Relaxed point defects in CdZn2O3 (Cmc21)

Each is one defect in a periodic cell, named by the atoms that it adds and removes. Nearby atoms may have rearranged, and its site needn't be the most stable one. Unless it was free, the lattice is the bulk crystal's, which may come from another functional.

O in place of one Cd atom (Cd11O37Zn24, charge -4), loosely relaxed in r2SCAN:
72
Lattice="10.1175 0 0 0 0 10.6549 5.0588 -8.7486 5.3275" pbc="T T T"
O 3.172 -0.974 2.018
O 6.947 -0.996 2.019
O 10.123 -1.241 2.312
Cd 5.062 -1.935 2.616
Zn 1.695 -2.078 2.685
Zn 8.431 -2.084 2.675
O 6.909 -4.892 4.506
O 3.26 -4.907 4.583
O 8.274 -2.137 4.647
O 1.851 -2.155 4.657
O 10.117 -4.824 4.896
O 5.063 -1.854 4.891
Cd 10.122 -1.026 5.096
Zn 6.666 -6.719 5.412
Zn 8.378 -3.98 5.384
Zn 11.858 -4.003 5.397
Zn 3.305 -1.061 5.375
Zn 6.819 -1.074 5.408
Zn 13.711 -6.727 5.467
Cd 5.091 -3.972 5.534
Cd 10.053 -6.971 5.646
O 5.248 -5.869 6.626
O 7.868 -6.413 6.977
O 12.765 -6.525 7.118
O 8.214 -3.739 7.327
O 3.133 -0.868 7.323
O 11.879 -3.836 7.352
O 10.106 -1.209 7.403
O 6.922 -0.833 7.361
Zn 6.647 -5.031 7.83
Zn 3.43 -4.969 7.912
Cd 10.007 -4.984 7.874
Zn 8.336 -7.895 8.047
O 10.203 -7.229 7.954
O 4.97 -3.699 8.028
Zn 1.66 -2.014 8.007
Zn 8.417 -1.951 8.024
Zn 12.032 -7.934 8.091
Cd 5.033 -1.587 8.129
O 6.934 -5.025 9.843
O 3.167 -5.023 9.934
O 8.203 -7.991 10.002
O 1.787 -2.055 9.994
O 8.301 -2.024 10.003
O 12.058 -8.011 10.055
O 10.1 -4.769 10.133
Cd 5.055 -3.921 10.381
O 5.056 -1.674 10.384
Cd 10.142 -6.972 10.457
O 5.064 -7.646 10.596
Zn 6.787 -6.794 10.626
Zn 8.385 -3.916 10.565
Zn 11.815 -3.93 10.6
Zn 13.455 -6.801 10.674
Zn 3.249 -0.942 10.691
Zn 6.843 -0.891 10.7
Cd 10.114 -0.956 10.812
O 8.31 -3.877 12.543
O 6.956 -6.67 12.596
O 5.041 -4.048 12.648
O 11.91 -3.887 12.586
O 10.105 -7.047 12.725
O 13.278 -6.683 12.651
Cd 5.069 -7.772 13.062
Zn 6.738 -4.852 13.25
Zn 8.365 -7.757 13.349
Zn 3.363 -4.863 13.304
Cd 10.096 -4.923 13.316
Zn 11.84 -7.728 13.412
O 8.26 -7.89 15.281
O 11.908 -7.82 15.349
O 5.07 -7.736 15.261

O in place of one Cd atom (Cd11O37Zn24, charge -3, atomic moments summing to 0.9 μB), loosely relaxed in r2SCAN:
72
Lattice="10.1175 0 0 0 0 10.6549 5.0588 -8.7486 5.3275" pbc="T T T"
O 3.216 -0.963 2.018
O 6.913 -0.965 2.018
O 10.123 -1.257 2.304
Zn 8.408 -2.051 2.667
Zn 1.719 -2.045 2.677
Cd 5.071 -1.962 2.667
O 3.263 -4.936 4.612
O 6.885 -4.932 4.554
O 1.865 -2.141 4.65
O 8.247 -2.122 4.639
O 10.108 -4.79 4.908
O 5.06 -1.87 4.927
Cd 10.116 -1.038 5.073
Zn 6.658 -6.792 5.39
Zn 13.659 -6.793 5.4
Zn 8.356 -3.957 5.375
Zn 11.861 -3.978 5.383
Zn 3.31 -1.048 5.375
Zn 6.804 -1.038 5.393
Cd 10.067 -6.951 5.509
Cd 5.079 -4.013 5.546
O 5.264 -6.028 6.669
O 7.699 -6.459 7.036
O 12.937 -6.556 7.166
O 8.198 -3.759 7.326
O 11.91 -3.83 7.345
O 3.146 -0.87 7.326
O 6.926 -0.827 7.349
O 10.105 -1.235 7.381
O 10.2 -7.122 7.753
Zn 6.639 -5.019 7.88
Cd 10.021 -4.905 7.884
O 5.002 -3.76 7.943
Zn 8.392 -7.894 8.048
Zn 3.4 -4.928 7.963
Zn 1.665 -1.999 8.008
Zn 8.412 -1.957 8.014
Zn 11.984 -7.894 8.062
Cd 5.045 -1.631 8.084
O 6.921 -5.017 9.875
O 8.262 -7.964 9.999
O 11.992 -7.964 10.024
O 3.179 -5 9.955
O 1.794 -2.05 9.993
O 8.299 -2.029 9.995
O 10.103 -4.75 10.147
O 5.058 -1.69 10.327
Cd 5.063 -3.921 10.424
O 5.06 -7.652 10.584
Cd 10.132 -6.916 10.561
Zn 6.79 -6.809 10.619
Zn 8.376 -3.908 10.59
Zn 11.822 -3.914 10.63
Zn 13.449 -6.806 10.653
Zn 3.266 -0.956 10.694
Zn 6.835 -0.915 10.698
Cd 10.11 -0.964 10.806
O 6.957 -6.681 12.592
O 13.277 -6.683 12.633
O 8.283 -3.862 12.567
O 11.931 -3.873 12.609
O 5.049 -4.06 12.687
O 10.105 -7.018 12.815
Cd 5.063 -7.793 13.027
Zn 3.367 -4.876 13.319
Zn 6.741 -4.877 13.282
Cd 10.094 -4.865 13.323
Zn 8.354 -7.769 13.355
Zn 11.857 -7.734 13.407
O 5.072 -7.745 15.228
O 8.243 -7.889 15.298
O 11.96 -7.829 15.355

O in place of one Zn atom (Cd12O37Zn23, charge +2), loosely relaxed in r2SCAN:
72
Lattice="10.1175 0 0 0 0 10.6549 5.0588 -8.7486 5.3275" pbc="T T T"
O 3.224 -0.9 1.956
O 6.893 -0.879 1.985
O 10.107 -1.129 2.169
Cd 5.06 -1.915 2.636
Zn 1.728 -1.953 2.66
Zn 8.374 -1.97 2.662
O 3.25 -4.918 4.623
O 6.943 -4.814 4.575
O 1.836 -2.003 4.624
O 8.293 -2.024 4.632
O 10.151 -4.696 4.85
O 5.062 -1.783 4.872
O 5.534 -7.512 5.078
Cd 10.007 -6.855 5.242
Cd 5.103 -3.952 5.311
Zn 8.435 -3.863 5.313
Zn 11.851 -3.831 5.31
Zn 6.787 -0.953 5.314
Zn 3.342 -0.938 5.296
O 6.659 -7.013 5.424
Zn 13.14 -6.61 5.441
Cd 10.124 -1.061 5.353
O 13.329 -6.714 7.333
O 8.302 -3.78 7.281
O 11.973 -3.802 7.277
O 3.195 -0.857 7.259
O 6.899 -0.864 7.284
O 6.825 -6.735 7.356
O 10.092 -6.971 7.47
O 5.06 -4.027 7.535
O 10.123 -1.097 7.628
Zn 8.382 -7.817 7.941
Zn 6.796 -4.841 7.924
Cd 10.133 -4.811 7.95
Cd 5.046 -1.855 7.932
Cd 4.997 -7.76 8.047
Zn 11.792 -7.8 8.003
Zn 3.346 -4.845 8.02
Zn 1.751 -1.976 7.977
Zn 8.363 -1.952 7.992
O 8.279 -7.861 9.906
O 6.917 -4.954 9.881
O 1.876 -2.078 9.941
O 11.94 -7.858 9.967
O 3.238 -4.961 9.975
O 8.273 -2.012 9.966
O 10.118 -4.696 10.184
O 5.081 -1.785 10.173
O 5.047 -7.628 10.269
Cd 10.098 -6.855 10.631
Zn 6.801 -6.771 10.582
Cd 5.088 -3.946 10.594
Zn 8.382 -3.875 10.624
Cd 10.156 -1.189 10.628
Zn 13.415 -6.779 10.668
Zn 11.858 -3.906 10.659
Zn 3.351 -1.015 10.657
Zn 6.779 -0.943 10.676
O 6.926 -6.672 12.556
O 8.278 -3.786 12.589
O 11.963 -3.787 12.624
O 13.335 -6.71 12.658
O 5.08 -4.073 12.827
O 10.096 -6.965 12.88
Cd 5.092 -7.688 13.093
Zn 8.352 -7.785 13.268
Zn 11.834 -7.794 13.315
Zn 6.811 -4.871 13.312
Zn 3.346 -4.849 13.298
Cd 10.118 -4.787 13.263
O 8.286 -7.992 15.19
O 11.953 -7.853 15.295
